Relaxed crystal structures

BaCo2N2 (I4/mcm), relaxed in PBE:
{"group": "I4/mcm", "cell": {"a": 6.068, "c": 9.11}, "sites": [["Ba", "4a", 0, 0, 0.25], ["Co", "8h", 0.1325, 0.6325, 0], ["N", "8h", 0.3366, 0.8366, 0]]}

CaCo2Sb2 (P4/nmm), relaxed in PBE:
{"group": "P4/nmm", "origin": 2, "cell": {"a": 4.416, "c": 10.078}, "sites": [["Ca", "2c", 0.25, 0.25, 0.2415], ["Co", "2a", 0.75, 0.25, 0], ["Co", "2c", 0.25, 0.25, 0.623], ["Sb", "2b", 0.75, 0.25, 0.5], ["Sb", "2c", 0.25, 0.25, 0.8717]]}
